Relaxed surfaces of Pt4Ag5 (I4/mmm)

Miller indices refer to the conventional cell with roughly a = 8.6 Å, c = 4.0 Å. A slab's termination, or an adsorbate's site, needn't be the most stable one. Unless it was free, the lattice is the bulk crystal's, which may come from another functional.

A (110) slab (10 Ag and 8 Pt atoms), relaxed in RPBE:
18
Lattice="4.1308 0 0 2.0654 6.1095 0 0 0 24.5972" pbc="T T F"
Ag 2.065 1.954 7.131
Ag 4.131 4.156 7.131
Pt 0 0 7.45
Pt 4.131 2.111 9.194
Pt 2.065 3.998 9.194
Ag 2.065 0 9.305
Pt 0 0 11.288
Ag 2.065 2.018 11.268
Ag 4.131 4.091 11.268
Pt 2.065 0 13.309
Ag 4.131 2.018 13.33
Ag 2.065 4.091 13.33
Ag 0 0 15.292
Pt 2.065 2.111 15.403
Pt 4.131 3.998 15.403
Pt 2.065 0 17.148
Ag 4.131 1.954 17.466
Ag 2.065 4.156 17.466

A (110) slab with O added as an adsorbate (20 Ag, 1 O and 16 Pt atoms), relaxed in RPBE with the first 24 atoms held:
37
Lattice="2.0654 6.1095 0 -8.2616 0 0 0 0 24.5972" pbc="T T F"
Ag -6.196 1.954 5.881
Ag -2.065 1.954 5.881
Ag -4.131 4.156 5.881
Ag 0 4.156 5.881
Pt -4.131 0 6.2
Pt 0 0 6.2
Pt -4.131 2.111 7.944
Pt 0 2.111 7.944
Pt -6.196 3.998 7.944
Pt -2.065 3.998 7.944
Ag -6.196 0 8.055
Ag -2.065 0 8.055
Pt -4.131 0 10.038
Pt 0 0 10.038
Ag -6.196 2.018 10.018
Ag -2.065 2.018 10.018
Ag -4.131 4.091 10.018
Ag 0 4.091 10.018
Pt -6.196 0 12.059
Pt -2.065 0 12.059
Ag -4.131 2.018 12.08
Ag 0 2.018 12.08
Ag -6.196 4.091 12.08
Ag -2.065 4.091 12.08
Pt -6.186 2.083 14.05
Ag -8.245 0.011 14.064
Ag -4.149 0.004 14.063
Pt -0.005 3.998 14.135
Pt -2.081 2.122 14.191
Pt -4.127 4.038 14.159
Pt 0 6.083 15.884
Pt -4.137 6.059 16.009
Ag -4.106 1.983 16.247
Ag -6.205 4.11 16.174
Ag -2.058 4.146 16.224
Ag -0.039 1.996 16.259
O -6.209 1.372 17.29

A (110) slab with O added as an adsorbate (20 Ag, 1 O and 16 Pt atoms), relaxed in RPBE with the first 24 atoms held:
37
Lattice="2.0654 6.1095 0 -8.2616 0 0 0 0 24.5972" pbc="T T F"
Ag -6.196 1.954 5.881
Ag -2.065 1.954 5.881
Ag -4.131 4.156 5.881
Ag 0 4.156 5.881
Pt -4.131 0 6.2
Pt 0 0 6.2
Pt -4.131 2.111 7.944
Pt 0 2.111 7.944
Pt -6.196 3.998 7.944
Pt -2.065 3.998 7.944
Ag -6.196 0 8.055
Ag -2.065 0 8.055
Pt -4.131 0 10.038
Pt 0 0 10.038
Ag -6.196 2.018 10.018
Ag -2.065 2.018 10.018
Ag -4.131 4.091 10.018
Ag 0 4.091 10.018
Pt -6.196 0 12.059
Pt -2.065 0 12.059
Ag -4.131 2.018 12.08
Ag 0 2.018 12.08
Ag -6.196 4.091 12.08
Ag -2.065 4.091 12.08
Ag -4.131 0 13.983
Ag 0 0 14.126
Pt -6.216 2.089 14.145
Pt -2.047 2.057 14.131
Pt 0.02 4.02 14.145
Pt -4.149 4.052 14.131
Pt -2.3 0.051 16.04
Pt -3.896 6.058 16.04
Ag 0.069 1.819 16.222
Ag -4.235 2.233 16.21
Ag -1.961 3.876 16.21
Ag -6.265 4.291 16.222
O -4.131 0 17.052

A (110) slab with O added as an adsorbate (20 Ag, 1 O and 16 Pt atoms), relaxed in RPBE with the first 24 atoms held:
37
Lattice="2.0654 6.1095 0 -8.2616 0 0 0 0 24.5972" pbc="T T F"
Ag -6.196 1.954 5.881
Ag -2.065 1.954 5.881
Ag -4.131 4.156 5.881
Ag 0 4.156 5.881
Pt -4.131 0 6.2
Pt 0 0 6.2
Pt -4.131 2.111 7.944
Pt 0 2.111 7.944
Pt -6.196 3.998 7.944
Pt -2.065 3.998 7.944
Ag -6.196 0 8.055
Ag -2.065 0 8.055
Pt -4.131 0 10.038
Pt 0 0 10.038
Ag -6.196 2.018 10.018
Ag -2.065 2.018 10.018
Ag -4.131 4.091 10.018
Ag 0 4.091 10.018
Pt -6.196 0 12.059
Pt -2.065 0 12.059
Ag -4.131 2.018 12.08
Ag 0 2.018 12.08
Ag -6.196 4.091 12.08
Ag -2.065 4.091 12.08
Ag -8.251 0 14.049
Ag -4.141 0 14.049
Pt -2.066 2.105 14.117
Pt 0.001 4.005 14.117
Pt -6.197 2.038 14.16
Pt -4.13 4.072 14.16
Pt -2.065 0 15.888
Pt -6.196 0 16.019
Ag -4.082 1.998 16.172
Ag -0.051 1.984 16.202
Ag -6.245 4.112 16.172
Ag -2.014 4.125 16.202
O -6.196 0 17.831
